Relaxed structures: R-3m PtCoO2(01-12) on R-3m LiPb(11-20)

3 cells of PtCoO2(01-12) on 3 of LiPb(11-20), with [01-1-1] along [0001]; the film is strained by +2.0% and −0.7% in the plane and −0.3% along its normal. The learned potential PET-MAD placed the film on the substrate, for up to three pairs of terminations. DFT then relaxed up to 6 Å on each side of the interface, with the rest of the substrate held and the rest of the film rigid, and the same atoms of each slab alone.

The strained slab of R-3m PtCoO2(01-12) alone (15 Co, 30 O and 15 Pt atoms), relaxed in r2SCAN+rVV10:
60
Lattice="3.5402 4.9863 0 -7.0233 4.9863 0 0 0 24" pbc="T T F"
O -0.707 1.275 6.83
O -3.048 2.937 6.83
O -5.39 4.599 6.83
Co 1.052 6.232 7.347
Co -1.289 7.895 7.347
Co -3.63 9.557 7.347
Pt 0.379 2.807 7.394
Pt -1.962 4.469 7.394
Pt -4.303 6.131 7.394
O 1.523 4.416 7.817
O -0.818 6.078 7.816
O -3.159 7.74 7.816
O 1.284 6.559 9.159
O -1.058 8.222 9.159
O -3.399 9.884 9.159
Co 1.796 4.802 9.647
Co -0.545 6.464 9.647
Co -2.886 8.126 9.647
Pt -1.145 3.139 9.686
Pt -3.486 4.801 9.686
Pt -5.827 6.463 9.686
O -0.029 4.71 10.182
O -2.371 6.372 10.182
O -4.712 8.034 10.182
O 2.09 5.216 11.483
O -0.251 6.878 11.483
O -2.592 8.54 11.483
Pt -0.334 1.8 12.001
Pt -2.675 3.462 12.001
Pt -5.017 5.124 12.001
Co 0.265 5.125 12.001
Co -2.076 6.788 12.001
Co -4.417 8.45 12.001
O 0.784 3.376 12.515
O -1.557 5.038 12.515
O -3.898 6.7 12.515
O 0.563 5.544 13.807
O -1.778 7.206 13.807
O -4.119 8.868 13.807
Pt -1.859 2.133 14.296
Pt -4.2 3.795 14.296
Co 1.084 3.8 14.339
Pt -6.541 5.457 14.296
Co -1.257 5.462 14.339
Co -3.598 7.124 14.339
O -0.74 3.71 14.831
O -3.081 5.372 14.831
O -5.422 7.035 14.831
O 1.367 4.198 16.181
O -0.974 5.86 16.181
O -3.315 7.522 16.181
Pt -1.035 0.815 16.586
Pt -3.376 2.477 16.586
Co -0.505 4.041 16.633
Pt -5.717 4.14 16.586
Co -2.847 5.704 16.633
Co -5.188 7.366 16.633
O 0.05 2.345 17.135
O -2.291 4.007 17.135
O -4.632 5.669 17.135
